Relaxed point defects in Ba2RuO5 (I4mm)

Each is one defect in a periodic cell, named by the atoms that it adds and removes. Nearby atoms may have rearranged, and its site needn't be the most stable one. Unless it was free, the lattice is the bulk crystal's, which may come from another functional.

Tc in place of one Ru atom (Ba12O30Ru5Tc, charge +1), loosely relaxed in r2SCAN:
48
Lattice="-6.1561 0 7.3597 -6.1561 0 -7.3597 -3.078 -9.2341 -3.6798" pbc="T T T"
O -7.978 -7.983 -8.873
Ba -9.235 -6.083 -7.286
Ru -6.149 -6.156 -5.888
Tc -6.157 0.001 -5.664
O -11.046 -7.433 -5.303
O -7.422 -7.421 -5.295
O -4.882 -7.443 -5.311
O -11.039 -4.896 -5.304
O -7.431 -4.881 -5.32
O -4.882 -4.894 -5.272
O -7.412 -1.254 -5.2
O -4.9 -1.26 -5.222
O -9.232 -9.229 -3.919
O -9.252 -3.082 -3.907
Ba -12.282 -9.232 -3.672
Ba -6.192 -9.233 -3.671
Ba -9.24 -6.161 -3.643
Ba -6.162 -3.148 -3.605
Ru -9.235 -9.233 -2.221
Ru -9.243 -3.069 -2.211
Ru -3.076 -3.075 -2.207
O -10.51 -7.96 -1.631
O -7.964 -7.965 -1.62
O -10.509 -4.333 -1.604
O -7.961 -4.342 -1.644
O -4.356 -4.343 -1.629
O -1.808 -4.347 -1.609
O -10.513 -1.786 -1.63
O -7.975 -1.806 -1.605
O -4.35 -1.806 -1.621
O -1.811 -1.798 -1.604
O -4.334 -7.976 -1.531
O -12.291 -6.138 -0.225
O -6.169 -6.149 -0.226
Ba -9.232 -6.147 0.006
Ba -12.311 -3.092 -0.008
Ba -6.165 -3.074 0.035
Ru -6.161 -6.163 1.471
O -4.886 -1.275 2.045
O -7.429 -7.441 2.061
O -7.431 -4.894 2.067
O -7.43 -1.269 2.05
O -9.211 -3.082 3.457
O -9.238 -9.228 3.657
Ba -9.227 -6.141 3.673
Ba -6.155 -3.086 3.688
Ba -9.155 0.001 3.742
Ba -3.159 -0.004 3.74

Tc in place of one Ru atom (Ba12O30Ru5Tc, atomic moments summing to 0.9 μB), loosely relaxed in r2SCAN:
48
Lattice="-6.1561 0 7.3597 -6.1561 0 -7.3597 -3.078 -9.2341 -3.6798" pbc="T T T"
O -7.961 -7.963 -8.879
Ba -9.236 -6.133 -7.32
Ba -6.161 -3.055 -7.329
Ru -6.148 -6.153 -5.889
Tc -6.159 0.001 -5.732
O -11.055 -7.427 -5.274
O -7.416 -7.418 -5.278
O -4.874 -7.442 -5.319
O -11.041 -4.883 -5.295
O -7.431 -4.875 -5.312
O -4.879 -4.897 -5.26
O -7.433 -1.274 -5.208
O -4.882 -1.279 -5.221
O -9.231 -9.23 -3.929
O -9.252 -3.085 -3.898
Ba -6.141 -9.233 -3.655
Ba -9.233 -6.152 -3.651
Ba -12.334 -9.233 -3.649
Ba -3.08 -6.179 -3.649
Ba -6.158 -3.099 -3.637
Ba -3.052 0 -3.649
Ru -9.234 -9.233 -2.232
Ru -9.244 -3.074 -2.201
Ru -3.071 -3.078 -2.207
O -10.507 -7.96 -1.635
O -7.963 -7.962 -1.628
O -7.961 -4.357 -1.634
O -4.352 -4.351 -1.628
O -10.511 -4.335 -1.584
O -1.8 -4.344 -1.596
O -10.523 -1.788 -1.634
O -7.981 -1.813 -1.577
O -4.34 -1.809 -1.601
O -1.798 -1.798 -1.619
O -4.357 -7.958 -1.531
O -12.288 -6.135 -0.225
O -6.173 -6.142 -0.217
Ba -9.234 -6.16 0.018
Ba -6.156 -3.084 0.029
Ru -6.164 -6.157 1.48
O -7.428 -1.271 2.043
O -4.885 -1.275 2.041
O -7.442 -7.437 2.053
O -7.436 -4.89 2.087
O -9.208 -3.088 3.457
O -9.238 -9.227 3.592
Ba -6.157 -3.074 3.701
Ba -3.109 -0.002 3.712
